Relaxed point defects in ZrMoO5 (C2/c)

Each is one defect in a periodic cell, named by the atoms that it adds and removes. Nearby atoms may have rearranged, and its site needn't be the most stable one. Unless it was free, the lattice is the bulk crystal's, which may come from another functional.

One interstitial Mg atom (MgMo10O50Zr10), loosely relaxed in r2SCAN:
71
Lattice="7.8217 4.0942 -6.9382 -3.693 8.1884 6.8835 4.5645 -8.1884 6.7739" pbc="T T T"
O 6.95 3.665 -5.206
O 6.345 6.085 -3.909
Zr 5.954 3.965 -3.513
O 5.524 1.908 -3.166
O 7.892 3.941 -2.456
O 9.215 0.403 -1.897
Mo 4.957 0.846 -1.853
Mo 4.975 9.075 -1.795
O 5.187 4.441 -1.719
O 6.361 -0.063 -1.23
O 8.496 -2.014 -0.656
O 4.38 1.891 -0.535
O 4.342 10.145 -0.538
Zr 8.24 0.15 -0.194
Zr 4.397 3.944 0.028
O 8.51 2.165 0.21
O 4.143 6.091 0.544
O 2.001 8.046 0.882
O 10.022 -0.164 0.971
O 1.902 0.021 0.989
O 6.194 3.909 1.041
Mg 7.199 5.619 1.323
O 7.118 0.513 1.51
O 3.157 3.632 1.612
Mo 3.235 -0.9 1.653
Mo 7.601 2.657 1.712
Mo 3.32 7.169 1.674
O 8.595 -4.088 2.326
O 4.495 0.1 2.332
O 4.54 8.252 2.339
O 0.342 4.107 2.351
O 2.639 -1.997 2.914
O 2.654 6.133 2.943
Zr 2.269 4.027 3.3
Zr 2.359 -4.035 3.389
O 7.153 2.166 3.415
Zr 6.41 0.203 3.461
O 6.11 6.088 3.64
O 6.158 -1.971 3.706
O 1.865 1.966 3.88
O 4.292 -4.096 4.289
O 8.29 -0.236 4.381
O 4.158 4.069 4.378
O -0.034 8.053 4.448
Mo 5.599 -3.08 4.971
O 5.348 0.555 5.03
Mo 5.448 5.1 4.987
O 1.352 4.386 5.098
Mo 1.273 0.914 5.17
O 6.937 -3.982 5.625
O 6.732 4.163 5.73
O 2.641 0.022 5.799
O -1.471 4.098 5.831
O 4.906 -2.087 6.262
O 0.528 1.939 6.468
Zr 8.664 4.054 6.663
Zr 4.578 -0.04 6.817
Zr 0.449 4.197 6.77
O 4.248 -6.131 7.213
O 4.272 2.063 7.272
O 0.211 6.229 7.267
O 2.274 4.067 7.874
Mo 3.614 -5.129 8.513
O 3.663 -0.39 8.507
Mo 3.606 3.089 8.537
O -0.576 3.45 8.478
O 0.655 0.335 9.035
O 2.969 2.024 9.76
Zr 2.354 -0.146 10.022
O 2.307 -2.232 10.574
O 1.779 0.291 11.893

One interstitial Mg atom (MgMo10O50Zr10, charge +1, atomic moments summing to 0.9 μB), loosely relaxed in r2SCAN:
71
Lattice="7.8217 4.0942 -6.9382 -3.693 8.1884 6.8835 4.5645 -8.1884 6.7739" pbc="T T T"
O 6.98 3.663 -5.187
O 6.36 6.09 -3.884
Zr 5.972 3.976 -3.503
O 5.519 1.913 -3.163
O 7.896 3.936 -2.435
O 9.235 0.374 -1.883
Mo 4.982 0.844 -1.852
Mo 4.961 9.139 -1.853
O 5.182 4.431 -1.721
O 6.383 -0.074 -1.258
O 8.508 -2.039 -0.657
O 4.314 10.168 -0.58
O 4.418 1.886 -0.531
Zr 8.255 0.114 -0.206
Zr 4.315 3.949 -0.01
O 8.454 2.157 0.189
O 4.116 6.073 0.527
O 2.007 8.039 0.877
O 9.984 -0.157 1.023
O 1.887 0.007 1.004
O 6.183 3.926 1.022
Mg 7.319 5.562 1.376
O 7.034 0.55 1.455
Mo 7.463 2.622 1.638
O 3.169 3.591 1.624
Mo 3.214 -0.921 1.658
Mo 3.318 7.154 1.668
O 8.628 -4.045 2.283
O 4.551 8.225 2.333
O 4.465 0.083 2.355
O 0.337 4.107 2.353
O 2.62 -2.031 2.907
O 2.652 6.118 2.937
Zr 2.268 4.016 3.302
Zr 2.354 -4.064 3.377
O 7.062 2.167 3.36
Zr 6.361 0.193 3.453
O 6.142 6.053 3.644
O 6.158 -1.976 3.722
O 1.874 1.95 3.897
O 4.293 -4.099 4.288
O 8.296 -0.183 4.337
O 4.165 4.056 4.372
O -0.029 8.052 4.461
Mo 5.586 -3.085 4.979
O 5.36 0.564 5.037
Mo 5.458 5.073 4.986
O 1.355 4.35 5.105
Mo 1.289 0.899 5.184
O 6.928 -3.994 5.641
O 6.733 4.122 5.728
O 2.65 -0.003 5.815
O -1.473 4.194 5.773
O 4.89 -2.087 6.261
O 0.556 1.916 6.505
Zr 8.648 4.073 6.687
Zr 4.584 -0.036 6.827
Zr 0.441 4.187 6.767
O 4.206 -6.12 7.218
O 4.27 2.088 7.266
O 0.196 6.218 7.269
O 2.294 4.112 7.85
Mo 3.598 -5.12 8.532
O 3.717 -0.335 8.545
Mo 3.628 3.146 8.51
O -0.541 3.401 8.487
O 0.713 0.116 9.079
O 2.973 2.101 9.766
Zr 2.507 -0.001 10.126
O 2.249 -2.119 10.527
O 1.828 0.38 11.95

One interstitial Zn atom (Mo10O50ZnZr10), loosely relaxed in r2SCAN:
71
Lattice="7.8217 4.0942 -6.9382 -3.693 8.1884 6.8835 4.5645 -8.1884 6.7739" pbc="T T T"
O 6.968 3.656 -5.201
O 6.324 6.085 -3.936
Zr 5.959 3.966 -3.522
O 5.529 1.91 -3.163
O 7.897 3.968 -2.476
O 9.201 0.412 -1.888
Mo 4.96 0.86 -1.842
Mo 4.989 9.07 -1.792
O 5.19 4.462 -1.736
O 6.356 -0.061 -1.222
O 8.486 -2.029 -0.591
O 4.403 1.923 -0.529
O 4.384 10.137 -0.52
Zr 8.231 0.14 -0.18
Zr 4.416 3.982 0.015
O 8.474 2.159 0.202
O 4.064 6.115 0.491
O 1.98 8.092 0.912
O 10.042 -0.135 0.958
O 1.91 0.026 0.985
O 6.216 3.964 1.046
Zn 7.211 5.667 1.352
O 7.123 0.489 1.523
Mo 3.23 -0.914 1.648
O 3.176 3.658 1.592
Mo 7.569 2.655 1.704
Mo 3.297 7.179 1.666
O 8.594 -4.112 2.317
O 4.493 0.077 2.335
O 0.359 4.077 2.343
O 4.545 8.226 2.341
O 2.62 -2.008 2.904
O 2.644 6.127 2.924
Zr 2.293 4.01 3.289
Zr 2.344 -4.04 3.411
O 7.101 2.174 3.406
Zr 6.399 0.206 3.471
O 6.168 -1.971 3.718
O 6.116 6.112 3.751
O 1.938 1.951 3.856
O 4.289 -4.082 4.288
O 8.281 -0.217 4.396
O 4.156 4.079 4.391
O -0.042 8.077 4.471
Mo 5.61 -3.087 4.975
O 5.335 0.546 5.042
Mo 5.443 5.09 5.047
Mo 1.317 0.903 5.141
O 1.348 4.435 5.066
O 6.946 -4.007 5.603
O 2.65 -0.028 5.793
O -1.454 4.076 5.799
O 6.72 4.128 5.774
O 4.938 -2.102 6.286
O 0.621 1.974 6.412
Zr 8.668 4.049 6.668
Zr 0.467 4.187 6.733
Zr 4.573 -0.058 6.823
O 4.239 -6.137 7.192
O 4.247 2.052 7.263
O 0.197 6.212 7.263
O 2.28 4.083 7.854
Mo 3.616 -5.129 8.496
O 3.664 -0.394 8.523
Mo 3.593 3.085 8.526
O -0.585 3.451 8.47
O 0.64 0.31 9.012
O 2.93 2.026 9.744
Zr 2.347 -0.138 10.02
O 2.298 -2.228 10.577
O 1.764 0.288 11.885

One interstitial Zn atom (Mo10O50ZnZr10, charge +1, atomic moments summing to 0.9 μB), loosely relaxed in r2SCAN:
71
Lattice="7.8217 4.0942 -6.9382 -3.693 8.1884 6.8835 4.5645 -8.1884 6.7739" pbc="T T T"
O 6.999 3.659 -5.181
O 6.346 6.097 -3.903
Zr 5.975 3.983 -3.513
O 5.535 1.92 -3.156
O 7.902 3.95 -2.457
O 9.228 0.375 -1.876
Mo 4.967 9.133 -1.85
Mo 4.989 0.862 -1.842
O 5.189 4.454 -1.735
O 6.378 -0.074 -1.252
O 8.489 -2.046 -0.586
O 4.327 10.162 -0.574
O 4.448 1.917 -0.524
Zr 8.25 0.114 -0.195
Zr 4.325 3.991 -0.024
O 8.427 2.164 0.176
O 4.043 6.101 0.478
O 1.989 8.091 0.909
O 9.996 -0.127 1.016
O 1.893 -0.004 0.996
O 6.197 3.971 1.025
Zn 7.358 5.572 1.399
O 7.033 0.557 1.458
Mo 7.447 2.631 1.632
O 3.19 3.61 1.613
Mo 3.209 -0.946 1.652
Mo 3.296 7.169 1.663
O 8.629 -4.06 2.268
O 0.35 4.092 2.341
O 4.561 8.203 2.331
O 4.466 0.051 2.351
O 2.605 -2.054 2.897
O 2.639 6.118 2.92
O 7.032 2.179 3.349
Zr 2.285 4.006 3.29
Zr 2.344 -4.083 3.396
Zr 6.353 0.195 3.455
O 6.167 -1.975 3.724
O 6.12 6.074 3.753
O 1.923 1.938 3.861
O 4.292 -4.085 4.291
O 8.291 -0.17 4.33
O 4.144 4.064 4.402
O -0.038 8.084 4.474
Mo 5.598 -3.086 4.98
O 5.364 0.567 5.043
Mo 1.326 0.886 5.147
O 1.341 4.371 5.081
Mo 5.436 5.065 5.052
O 6.938 -4.012 5.622
O 2.668 -0.042 5.788
O 6.713 4.097 5.774
O -1.473 4.172 5.767
O 4.926 -2.09 6.277
O 0.632 1.936 6.445
Zr 8.644 4.068 6.688
Zr 0.448 4.163 6.737
Zr 4.58 -0.041 6.828
O 4.195 -6.122 7.203
O 4.241 2.083 7.253
O 0.181 6.188 7.265
O 2.289 4.123 7.844
Mo 3.598 -5.114 8.517
O 3.712 -0.342 8.546
Mo 3.616 3.145 8.502
O -0.538 3.354 8.491
O 0.721 0.1 9.076
O 2.961 2.104 9.762
Zr 2.522 0.003 10.137
O 2.254 -2.114 10.538
O 1.815 0.383 11.948

One interstitial Zn atom (Mo24O120ZnZr24, charge +2), loosely relaxed in r2SCAN:
169
Lattice="-12.8221 0 -6.6644 0.8716 -8.1884 13.6574 0.8716 8.1884 13.6574" pbc="T T T"
O -7.361 0.408 -1.663
Mo -11.452 0.986 -1.57
O -10.12 0.022 -0.983
O -7.88 -2.05 -0.285
O -12.085 1.999 -0.244
Zr -8.217 0.054 0.098
O -8.591 2.153 0.57
O -6.349 0.122 1.145
O -10.527 -4.123 1.26
O -0.863 -0.423 1.656
Mo -5.066 -0.907 1.78
O -9.216 -0.358 1.775
Mo -9.162 3.167 1.893
O -3.699 0.021 2.396
O -7.928 -4.069 2.527
O -11.978 -0.02 2.454
O -1.514 2.041 2.982
O -5.698 -1.933 3.076
O -9.77 2.084 3.134
Zr -1.81 -0.078 3.392
Zr -6.015 -4.014 3.543
Zr -10.107 -0.05 3.531
Zr -5.925 4.01 3.552
O -2.126 -2.159 3.858
O -6.28 1.925 3.945
O -10.438 -2.127 4.005
O 0.104 -0.022 4.41
O -4.123 -4.112 4.539
O -3.991 3.972 4.506
O -8.218 -0.101 4.573
O -2.71 0.324 5.128
Mo -2.755 -3.186 5.153
O -11.08 0.414 5.214
Mo -6.908 0.88 5.224
O -6.957 -3.674 5.283
Mo -11.068 -3.142 5.307
O -6.839 4.433 5.271
Mo -11.046 5.017 5.304
O -9.789 -4.184 5.938
O -5.584 -0.096 5.863
O -9.74 4.011 5.932
O -7.675 -6.257 6.415
O -3.317 -2.116 6.429
O -7.523 1.934 6.495
O -11.613 -2.064 6.591
O -11.566 6.129 6.561
Zr -3.669 -0.004 6.832
Zr -7.901 -4.162 6.949
Zr -7.849 4.04 6.949
Zr 0.383 4.019 6.874
Zr -11.87 -8.123 6.983
Zr -11.923 0.052 6.982
O 0.06 -2.047 7.218
O -4.043 2.068 7.271
O -8.158 6.156 7.341
O -8.205 -2.037 7.373
O -1.773 0.079 7.853
O -9.982 -8.101 7.995
O -6.026 -4.196 7.997
O -10.034 0.079 8.003
O -5.934 4.097 7.981
Mo -0.502 -0.96 8.492
Mo -4.628 -5.083 8.603
O -0.466 -4.505 8.598
Mo -8.726 -0.925 8.63
O -4.515 -0.489 8.604
Mo -4.614 3.113 8.579
O -0.443 3.829 8.584
Mo -8.703 7.233 8.625
O -8.69 3.679 8.718
O -8.825 -4.357 8.757
O -3.337 -4.029 9.174
O -7.344 0.02 9.182
O -3.284 4.098 9.186
O -11.552 4.194 9.36
O -11.614 -4.004 9.604
O -1.147 -1.967 9.791
O -5.131 -6.137 9.917
O -5.196 2.051 9.868
O -9.333 6.22 9.928
O -1.117 6.228 9.856
O -9.323 -1.904 9.98
Zr -5.473 -0.05 10.249
Zr -1.474 -4.041 10.257
Zr -1.476 4.145 10.347
Zr -5.474 8.134 10.339
Zr -9.663 4.142 10.4
Zr -9.658 -3.974 10.466
O -1.821 -6.146 10.682
O -5.831 -2.132 10.743
O -1.751 2.045 10.723
O -10.002 2.009 10.798
O -5.798 6.06 10.8
O -10.023 -6.058 10.867
O -7.692 -4.219 11.351
O 0.4 -4.08 11.363
O -3.662 -0.005 11.403
O 0.394 4.075 11.415
O -3.615 8.123 11.428
O -7.788 4.111 11.47
Mo -2.323 -7.2 11.997
O -2.386 -3.658 11.991
Mo -6.461 -3.167 12.021
O -6.504 0.266 12.013
Mo -10.609 0.924 12.037
Mo -2.332 0.98 12.011
O -2.434 4.586 11.99
Mo -6.444 5.053 12.098
O -10.55 4.449 12.158
O -10.199 -3.335 12.446
O -0.925 -8.088 12.602
O -9.305 -0.142 12.636
O -1.013 -0.004 12.609
O -5.173 4.015 12.739
O -5.15 -4.07 12.753
O -7.275 -2.135 13.243
O -2.929 -6.162 13.289
O -2.904 2.026 13.32
O -11.188 1.936 13.358
Zr -3.218 -4.079 13.749
Zr -7.331 0.077 13.722
Zn -9.446 -2.049 13.796
Zr -3.278 4.096 13.762
O 0.575 2.158 14.099
O 0.728 -6.029 14.18
O -3.554 -1.972 14.236
O -7.686 2.096 14.174
O -3.631 6.209 14.165
O -1.363 4.187 14.731
O -1.31 -4.09 14.764
O -5.644 -0.079 14.936
O -9.594 -3.952 14.954
O -8.699 -0.762 15.143
O -0.113 -0.342 15.324
O -4.185 -4.48 15.444
Mo -0.039 3.211 15.371
Mo 0.01 -5.032 15.452
Mo -4.21 -0.971 15.521
Mo -8.32 3.106 15.502
O -4.239 3.772 15.466
O -2.96 0.119 16.1
O -6.959 -4.073 16.189
O -11.205 0.124 16.239
O -0.666 2.165 16.65
O -8.872 1.959 16.722
O -4.687 -2.045 16.825
Zr -1.023 0.079 17.045
Zr -9.239 -0.125 17.124
O -1.394 -2.054 17.432
O -9.575 -2.194 17.611
O -5.44 2.054 17.609
O -7.283 -0.095 17.987
O 0.886 -0.029 18.059
Mo -1.869 -3.125 18.738
O -10.073 0.259 18.833
O -1.882 0.385 18.814
Mo -6.085 0.937 18.799
O -0.435 -4.018 19.323
O -0.6 3.973 19.443
O -4.761 0 19.485
O -2.521 -2.121 20.022
Zr -2.856 -0.012 20.506
Zr 1.265 4.035 20.495
O 1.196 -1.959 21.01
O -3.147 2.07 20.967
O -0.926 -0.023 21.506
Mo 0.386 -0.927 22.235
O -3.688 -0.436 22.264
O -6.475 -0.018 22.89

One interstitial C atom (CMo10O50Zr10, charge +2), loosely relaxed in r2SCAN:
71
Lattice="7.8217 4.0942 -6.9382 -3.693 8.1884 6.8835 4.5645 -8.1884 6.7739" pbc="T T T"
O 7.006 3.529 -5.209
O 6.114 6.014 -3.985
Zr 6.026 3.899 -3.658
O 6.074 1.673 -3.342
O 7.675 4.152 -2.355
O 9.269 0.48 -1.934
Mo 5.267 1.393 -1.819
O 4.848 3.27 -1.828
Mo 5.092 9.108 -1.694
O 6.369 0.25 -0.996
O 8.471 -2.007 -0.673
O 4.527 10.199 -0.436
Zr 8.366 0.152 -0.319
Zr 3.742 4.034 -0.089
O 8.159 2.234 -0.01
O 3.623 6.085 0.185
O 5.115 2.22 0.367
O 10.185 -0.055 0.834
C 5.98 3.084 0.841
O 5.755 4.335 0.774
O 1.931 0.119 1.03
O 1.875 8.178 0.96
O 2.866 3.505 1.485
Mo 3.136 7.147 1.547
Mo 3.224 -0.901 1.621
O 7.738 0.518 1.812
Mo 7.727 2.401 1.765
O 4.511 8.106 2.102
O 8.646 -4.285 2.256
O 4.568 0.033 2.316
O 0.266 4.01 2.509
O 2.552 -1.98 2.84
O 2.564 6.089 2.836
Zr 6.347 8.193 3.128
O 6.508 2.274 3.151
Zr 2.247 4.017 3.41
Zr 6.298 0.244 3.544
O 6.024 -1.933 3.681
O 6.067 6.131 3.724
O 1.95 1.916 3.91
O 4.111 -4.022 4.237
O 4.172 4.071 4.319
O 8.27 0.023 4.447
O 0.115 8.718 4.701
Mo 5.397 -3.057 4.887
Mo 5.457 5.089 4.994
O 1.343 4.461 5.055
O 5.491 0.498 5.225
Mo 1.288 0.912 5.199
O 6.709 -4.147 5.381
O 6.794 4.186 5.729
O 2.573 -0.143 5.827
O -1.467 3.958 5.879
O 4.813 -2.128 6.275
O 0.816 2.034 6.45
Zr 4.425 -0.097 6.844
Zr 0.456 4.163 6.82
O 4.046 2.014 7.16
O 0.104 6.239 7.195
O 4.315 -6.135 7.27
O 2.354 4.224 7.842
Mo 3.585 -5.154 8.535
Mo 3.534 3.074 8.463
O -0.393 3.635 8.525
O 3.957 -0.425 8.714
O 1.014 -0.417 9.254
O 2.793 2.041 9.681
Zr 2.798 -0.029 10.281
O 2.538 -2.145 10.767
O 1.939 0.374 12.018
Zr 0.89 0.013 13.609

One interstitial C atom (CMo10O50Zr10, charge +4), loosely relaxed in r2SCAN:
71
Lattice="7.8217 4.0942 -6.9382 -3.693 8.1884 6.8835 4.5645 -8.1884 6.7739" pbc="T T T"
Zr 7.831 4.011 -6.77
O 6.931 3.96 -5.094
O 6.191 6.43 -4.046
Zr 5.863 4.253 -3.412
O 5.546 2.131 -3.116
O 7.833 4.083 -2.49
Mo 4.914 0.976 -1.965
O 9.172 0.595 -1.944
Mo 5.014 9.116 -1.706
O 5.183 4.675 -1.629
O 6.309 0.096 -1.236
O 4.153 1.917 -0.706
O 8.773 -1.818 -0.366
Zr 8.194 0.161 -0.435
O 4.403 10.15 -0.394
Zr 4.098 4.007 -0.088
O 8.954 2.23 0.318
O 3.651 6.112 0.357
O 6.161 3.429 0.721
O 1.945 0.032 0.999
O 1.685 8.073 1.176
Mo 3.269 -0.987 1.573
O 7.376 0.772 1.564
Mo 3.135 7.138 1.682
Mo 7.242 2.674 1.84
O 3.539 3.764 1.783
O 4.661 -0.041 2.17
O 4.505 8.112 2.243
O 8.545 -4.131 2.319
O 0.596 3.966 2.324
O 8.489 3.802 2.423
O 2.672 -2.026 2.848
O 2.661 6.087 2.991
O 6.329 2.289 3.282
Zr 6.34 0.067 3.382
Zr 2.513 3.971 3.487
O 6.175 -2.026 3.683
O 2.061 1.915 3.818
O 6.155 6.116 3.874
O -0.008 8.167 4.121
O 4.223 -4.096 4.299
O 8.261 0.03 4.284
O 4.211 4.192 4.739
Mo 5.553 -3.15 4.928
O 1.34 4.5 5.008
O 5.46 0.398 5.081
Mo 1.38 0.882 5.085
Mo 5.574 5.176 5.236
O 6.834 -4.175 5.58
O 2.702 -0.119 5.727
O -1.52 3.984 5.798
O 6.826 4.128 5.844
O 4.929 -2.157 6.248
O 0.807 1.964 6.349
Zr 4.583 -0.082 6.688
Zr 0.448 4.045 6.691
O 0.097 6.157 7.148
O 4.179 -5.988 7.205
O 4.22 1.894 7.311
O 2.365 4.061 7.748
O 2.519 -3.466 7.772
C 2.297 -2.143 7.756
O 3.13 -1.306 8.19
Mo 3.72 -4.889 8.45
Mo 3.581 3.053 8.493
O -0.444 3.695 8.481
O 2.834 2.015 9.719
Zr -1.384 4.053 10.101
Zr 2.465 0.051 10.402
O 2.422 -2.08 10.79
O 1.743 0.524 12.023

One interstitial C atom (CMo10O50Zr10), loosely relaxed in r2SCAN:
71
Lattice="7.8217 4.0942 -6.9382 -3.693 8.1884 6.8835 4.5645 -8.1884 6.7739" pbc="T T T"
Zr 7.797 4.099 -6.799
O 6.878 3.678 -5.149
O 6.195 6.188 -3.873
Zr 5.941 4.119 -3.399
O 5.764 1.987 -3.023
O 7.674 4.167 -2.209
O 9.194 0.255 -1.866
Mo 5.065 0.87 -1.859
O 4.767 4.394 -1.86
Mo 5.087 9.295 -1.827
O 6.319 -0.224 -1.278
O 8.656 -2.241 -0.622
O 4.45 1.853 -0.525
O 4.512 10.255 -0.459
Zr 8.225 -0.119 -0.195
Zr 4.206 3.953 0.009
O 7.825 1.845 0.101
O 3.826 6.066 0.423
O 6.205 4.059 0.732
O 10.085 0.054 0.992
O 1.843 0.154 1.193
O 1.771 8.05 1.153
Mo 7.638 3.165 1.341
O 7.252 -0.623 1.55
Mo 3.194 -0.839 1.743
O 3.184 3.555 1.662
Mo 3.201 7.08 1.719
O 8.71 -4.062 2.122
O 4.511 8.086 2.324
O 4.532 0.115 2.368
O 0.409 3.964 2.441
O 7.015 2.005 2.623
O 2.63 -1.971 2.969
O 2.709 5.98 2.966
Zr 6.532 0.084 3.186
Zr 2.373 3.753 3.486
O 6.211 6.052 3.719
O 6.218 -2.046 3.891
O 0.035 8.229 4.193
O 8.356 0.074 4.34
O 2.179 1.826 4.276
O 4.326 3.936 4.33
O 4.234 -4.08 4.367
O 5.423 0.396 5.017
Mo 5.615 4.956 4.966
Mo 5.544 -3.129 5.095
O 1.45 4.546 5.051
Mo 1.201 0.899 5.522
O 6.92 3.97 5.639
O -1.379 4.248 5.666
O 6.771 -4.163 5.786
O 2.477 -0.558 5.997
O 4.896 -2.089 6.398
O 0.618 2.269 6.464
Zr 4.685 0.001 6.678
Zr 0.486 4.332 6.781
O 4.199 2.066 7.166
O 0.082 6.402 7.247
O 4.102 -6.113 7.25
C 1.846 -0.262 7.255
O 2.394 4.273 7.791
O 2.856 -0.068 8.133
Mo 3.655 3.215 8.412
O -0.495 3.856 8.462
Mo 3.57 -5.057 8.557
O 0.651 0.14 9.502
O 3.017 2.254 9.757
Zr -1.342 4.067 10.235
Zr 2.514 0.271 10.37
O 2.387 -1.879 10.625
O 1.87 0.631 12.101

One interstitial C atom (CMo10O50Zr10, charge +1, atomic moments summing to 0.8 μB), loosely relaxed in r2SCAN:
71
Lattice="7.8217 4.0942 -6.9382 -3.693 8.1884 6.8835 4.5645 -8.1884 6.7739" pbc="T T T"
Zr 7.748 4.035 -6.788
O 6.798 3.66 -5.164
O 6.224 6.2 -3.883
Zr 5.934 4.144 -3.356
O 5.559 2.016 -3.063
O 7.67 4.053 -2.217
O 9.169 0.505 -1.899
Mo 4.976 0.877 -1.869
Mo 5.038 9.202 -1.869
O 4.795 4.453 -1.798
O 6.352 -0.039 -1.255
O 8.557 -2.091 -0.62
O 4.31 10.191 -0.593
O 4.328 1.848 -0.54
Zr 8.291 0.014 -0.237
Zr 4.032 3.927 -0.017
O 7.989 2.08 0.368
O 3.717 6.056 0.399
O 10.145 0.019 0.883
O 5.922 3.995 0.949
O 1.826 0.047 1.102
O 1.878 8.103 1.387
O 7.314 -0.427 1.504
Mo 7.277 3.088 1.625
Mo 3.176 -0.902 1.748
O 3.066 3.629 1.675
Mo 3.287 7.057 1.778
O 8.617 -3.98 2.244
O 4.658 8.063 2.226
O 0.368 4.06 2.443
O 4.508 0.03 2.467
O 6.696 1.987 2.852
O 2.565 -2.007 2.954
O 2.86 6.009 3.091
Zr 6.491 -0.16 3.201
Zr 2.295 3.823 3.504
O 6.123 6.034 3.719
O 6.103 -2.181 3.767
O 2 1.854 4.026
O 8.447 -0.09 4.182
O -0.014 8.113 4.239
O 4.241 3.922 4.438
O 4.103 -4.084 4.617
Mo 5.493 5.011 5.023
Mo 5.482 -3.137 5.132
O 5.976 0.509 5.122
O 1.414 4.611 5.107
Mo 1.179 0.952 5.394
O 3.106 -0.018 5.648
O 6.693 -4.236 5.736
O 6.809 4.074 5.71
O -1.446 4.227 5.786
O 5.042 -1.985 6.412
O 0.394 2.136 6.458
Zr 5.054 0.152 6.675
C 2.365 -0.002 6.774
Zr 0.449 4.219 6.789
O 4.475 2.094 7.239
O 4.222 -6.148 7.29
O 0.117 6.315 7.306
O 2.429 4.071 7.701
O 2.964 -0.258 7.874
Mo 3.608 -5.064 8.537
Mo 3.714 3.156 8.454
O -0.237 3.894 8.654
O 0.652 0.064 9.309
O 3.048 2.089 9.714
Zr 2.518 0.132 10.33
Zr -1.346 4.03 10.258
O 2.369 -1.988 10.572
O 1.762 0.488 11.979

One interstitial C atom (CMo10O50Zr10, charge +3, atomic moments summing to 0.9 μB), loosely relaxed in r2SCAN:
71
Lattice="7.8217 4.0942 -6.9382 -3.693 8.1884 6.8835 4.5645 -8.1884 6.7739" pbc="T T T"
Zr 7.783 4.09 -6.731
O 6.889 3.723 -5.08
O 6.152 6.356 -4.055
Zr 5.864 4.343 -3.455
O 5.534 2.143 -3.086
O 7.837 4.133 -2.514
Mo 4.926 0.976 -1.963
O 9.198 0.586 -1.924
Mo 5.009 9.119 -1.713
O 5.192 4.585 -1.622
O 6.336 0.106 -1.237
O 4.143 1.897 -0.694
O 8.741 -1.845 -0.376
Zr 8.21 0.146 -0.412
O 4.422 10.177 -0.435
Zr 4.096 3.978 -0.08
O 8.937 2.234 0.336
O 3.667 6.108 0.351
O 6.173 3.412 0.726
O 1.917 0.045 1.049
O 1.698 8.08 1.14
Mo 3.246 -0.973 1.592
O 7.37 0.746 1.556
Mo 3.151 7.159 1.656
Mo 7.292 2.675 1.814
O 3.61 3.773 1.816
O 4.638 -0.032 2.194
O 0.653 4.084 2.247
O 4.522 8.139 2.209
O 8.523 -4.133 2.33
O 8.508 3.837 2.393
O 2.662 -2.026 2.863
O 2.682 6.137 2.989
O 6.41 2.273 3.289
Zr 6.34 0.097 3.388
Zr 2.452 4.017 3.434
O 6.176 -2.024 3.692
O 2.049 1.958 3.801
O 6.138 6.118 3.858
O 0.021 8.161 4.088
O 4.226 -4.095 4.297
O 8.238 0.013 4.321
O 4.192 4.198 4.704
Mo 5.554 -3.147 4.931
O 5.418 0.399 5.074
Mo 1.375 0.924 5.071
O 1.396 4.528 5.055
Mo 5.554 5.164 5.218
O 6.831 -4.173 5.596
O 2.687 -0.096 5.704
O -1.513 3.998 5.811
O 6.798 4.104 5.826
O 4.926 -2.147 6.239
O 0.805 1.995 6.348
Zr 4.556 -0.084 6.692
Zr 0.439 4.075 6.698
O 4.188 -6.099 7.22
O 0.075 6.182 7.152
O 4.189 1.883 7.332
O 2.5 -3.455 7.822
C 2.295 -2.156 7.768
O 2.347 4.068 7.782
O 3.138 -1.291 8.161
Mo 3.76 -4.896 8.463
Mo 3.56 3.05 8.517
O -0.419 3.696 8.503
O 2.819 2.021 9.754
Zr -1.383 4.05 10.113
Zr 2.499 0.017 10.385
O 2.406 -2.109 10.746
O 1.781 0.405 12.022

One interstitial Co atom (CoMo10O50Zr10, charge +3, atomic moments summing to 3.8 μB), loosely relaxed in r2SCAN:
71
Lattice="7.8217 4.0942 -6.9382 -3.693 8.1884 6.8835 4.5645 -8.1884 6.7739" pbc="T T T"
O 7.024 3.687 -5.086
O 6.103 6.32 -4.026
Zr 5.927 4.246 -3.521
O 5.583 2.109 -3.122
O 9.188 0.679 -1.931
Mo 5.029 1.009 -1.879
Mo 5.006 9.073 -1.783
O 5.314 4.485 -1.645
O 6.429 0.205 -1.149
O 4.253 1.997 -0.655
O 4.35 10.125 -0.533
O 8.531 -1.784 -0.392
Zr 8.388 0.411 -0.232
Zr 4.136 4.076 -0.133
Zr 4.063 12.221 0.021
O 8.395 2.484 0.233
O 3.794 6.159 0.425
O 1.981 -0.176 0.81
O 10.233 0.183 0.821
O 5.966 3.669 1.025
O 1.791 8.147 1.102
Mo 3.295 -1.138 1.471
O 7.217 0.827 1.579
O 3.315 3.679 1.672
Mo 3.159 7.171 1.715
Mo 7.217 2.785 1.832
O 4.64 -0.158 2.087
O 8.566 -3.982 2.314
O 0.445 4.073 2.398
O 4.463 8.15 2.363
O 2.667 -2.116 2.784
O 2.565 6.098 2.982
Zr 2.399 3.959 3.291
Zr 6.408 8.152 3.328
Zr 6.288 0.168 3.388
O 6.536 2.296 3.408
O 2.48 1.797 3.459
O 6.112 -1.968 3.748
O 6.033 6.149 3.967
O 4.207 -4.053 4.328
O 8.239 -0.043 4.265
O 0.121 0.501 4.287
O 0.1 8.096 4.319
O 3.97 4.275 4.701
Mo 1.515 1.337 4.864
Mo 5.495 -3.048 4.998
O 5.277 0.497 5.006
O 1.204 3.24 5.028
Mo 5.364 5.21 5.294
O 6.834 -4.02 5.616
O 2.632 0.148 5.689
O -1.517 3.974 5.815
O 6.632 4.195 5.979
O 4.857 -2.033 6.299
Zr 4.594 0.054 6.762
O 0.896 1.608 6.849
Zr 0.31 3.73 6.948
O 0.178 5.882 7.141
O 4.253 -6.107 7.25
O 4.305 2.11 7.307
Co 1.52 0.016 7.441
O 2.248 4.032 7.861
O 3.145 -0.293 8.264
Mo 3.639 -4.984 8.453
O -0.651 3.363 8.539
Mo 3.611 3.14 8.558
O 0.708 -0.155 9.316
O 3.035 2.058 9.825
Zr 2.677 -0.017 10.389
O 2.432 -2.133 10.703
O 1.674 0.402 11.933
